Relaxed structures from a DFT study of Zr(NMe2)4 adsorbed on hydroxylated anatase TiO2(001), with 4.7 terminal OH per nm²

They can include metastable forms and reference structures, such as a clean host or a free molecule. Learned potentials proposed many of the starting structures, and made any amorphous part.

A slab (C8H36N4O78Ti36Zr), relaxed in r2SCAN+rVV10 with the first 63 atoms held:
163
Lattice="11.3252 0 0 0 11.3252 0 0 0 36" pbc="T T F"
H 8.209 0.358 5
H 1.219 0.565 5.51
H 5.074 3.08 5.616
O 7.602 0.597 5.709
H 11.316 2.146 5.725
O 0.296 0.587 5.818
O 3.492 0.589 5.821
H 3.692 1.567 5.768
H 7.426 2.144 5.76
O 11.254 3.138 5.788
O 4.137 3.077 5.883
O 7.269 3.125 5.881
O 0.017 5.879 6.621
O 3.733 5.895 6.627
O 7.56 5.909 6.598
O 11.28 9.149 6.622
O 3.805 9.166 6.598
O 7.571 9.197 6.658
Ti 11.31 4.165 7.205
Ti 3.755 10.856 7.22
Ti 7.536 10.867 7.233
Ti 3.772 4.221 7.28
Ti 7.527 4.213 7.252
Ti 11.322 10.812 7.269
Ti -0.001 7.499 7.414
Ti 3.772 7.538 7.405
Ti 7.549 7.511 7.417
O 9.453 11.131 7.65
O 5.666 11.151 7.643
O 1.909 3.917 7.657
O 9.411 4.004 7.693
O 5.644 4.198 7.778
O 5.663 7.532 7.775
O 9.434 7.519 7.785
O 1.884 7.566 7.78
O 1.871 10.9 7.752
O 3.765 3.738 9.233
O 7.541 3.722 9.218
O 11.323 3.737 9.187
O 7.551 11.246 9.197
O 11.315 11.25 9.237
O 3.781 11.277 9.204
O 3.774 7.502 9.328
O 7.546 7.479 9.333
O 11.324 7.494 9.337
Ti 1.874 3.714 9.639
Ti 9.431 3.734 9.633
Ti 5.655 11.305 9.639
Ti 9.438 11.298 9.65
Ti 5.659 3.75 9.663
Ti 1.887 7.501 9.727
Ti 5.658 7.518 9.728
Ti 9.437 7.51 9.728
Ti 1.89 11.271 9.658
O 1.877 1.839 10.058
O 5.665 1.846 10.059
O 9.434 1.844 10.06
O 1.883 5.615 10.093
O 5.657 5.631 10.125
O 9.435 5.617 10.103
O 1.894 9.389 10.119
O 5.66 9.404 10.093
O 9.427 9.398 10.096
O 5.637 11.284 11.604
O 9.444 11.296 11.639
O 1.852 3.715 11.669
O 5.687 3.72 11.695
O 9.43 3.722 11.677
O 1.885 7.508 11.678
O 5.644 7.521 11.689
O 9.45 7.517 11.68
O 1.888 11.289 11.651
Ti 1.89 9.408 12.046
Ti 5.644 9.41 12.03
Ti 9.44 9.415 12.03
Ti 5.644 1.832 12.075
Ti 1.893 1.853 12.104
Ti 9.427 1.865 12.096
Ti 1.893 5.599 12.108
Ti 5.641 5.592 12.125
Ti 9.447 5.601 12.107
O 3.765 9.402 12.449
O 7.547 9.412 12.423
O 7.548 1.801 12.508
O 3.769 1.86 12.522
O 3.764 5.535 12.538
O 7.561 5.608 12.55
O 11.319 5.58 12.537
O -0.001 9.414 12.453
O 11.308 1.824 12.561
O 5.664 1.417 13.971
O 5.674 5.947 14.044
O 9.458 5.993 14.048
O 1.856 6.054 14.018
O 1.871 9.431 14.013
O 9.44 9.416 13.987
O 5.663 9.473 13.984
O 1.896 1.631 14.054
O 9.395 1.723 14.095
Ti 7.539 9.428 14.337
Ti 3.775 9.434 14.386
Ti 11.319 9.481 14.374
Ti 3.784 1.417 14.518
Ti 7.534 1.398 14.467
Ti 0.001 1.502 14.513
Ti 3.775 6.085 14.541
Ti 7.543 6.117 14.483
Ti 0.006 6.193 14.486
O 3.779 7.846 15.228
O 7.544 7.806 15.15
O 3.746 11.061 15.209
O 7.602 11.065 15.151
O 11.295 11.117 15.15
O 11.316 7.849 15.281
O 3.671 5.015 15.828
O 4.034 2.55 15.851
O 7.12 2.548 15.868
O 0.053 2.641 15.875
H 0.115 3.623 15.926
H 3.866 3.572 15.879
H 7.452 4.054 15.913
O 7.605 5.048 15.912
H 6.159 2.559 16.047
O 0.048 5.299 16.044
H 2.411 7.559 16.534
H 9.217 8.63 16.644
H 1.193 9.534 17.146
H 8.794 5.374 17.23
H 2.952 9.628 17.392
N 2.132 7.668 17.515
H 9.91 10.043 17.467
H 10.091 3.417 17.588
C 9.488 9.039 17.616
H 1.812 4.28 17.652
Zr 0.068 6.459 17.722
C 2.031 9.129 17.71
H 3.484 6.124 17.983
N 9.32 5.317 18.113
H 4.173 7.749 18.087
H 8.561 9.162 18.197
C 3.281 7.148 18.286
N 10.42 8.16 18.282
H 8.51 3.371 18.383
C 9.483 3.873 18.367
C 1.665 4.23 18.736
H 1.873 9.342 18.767
H 8.205 6.931 18.876
H 1.2 3.261 18.964
C 8.452 5.907 19.144
H 2.665 4.24 19.191
N 0.857 5.342 19.226
H 7.528 5.329 19.25
H 9.976 3.733 19.33
H 3.047 7.183 19.351
C 10.701 8.584 19.636
H 11.04 9.629 19.666
H 8.971 5.908 20.105
H 0.176 7.98 20.083
H 9.818 8.504 20.289
C 0.766 5.328 20.665
H 0.384 4.362 21.029
H 0.092 6.105 21.032
H 1.749 5.478 21.137
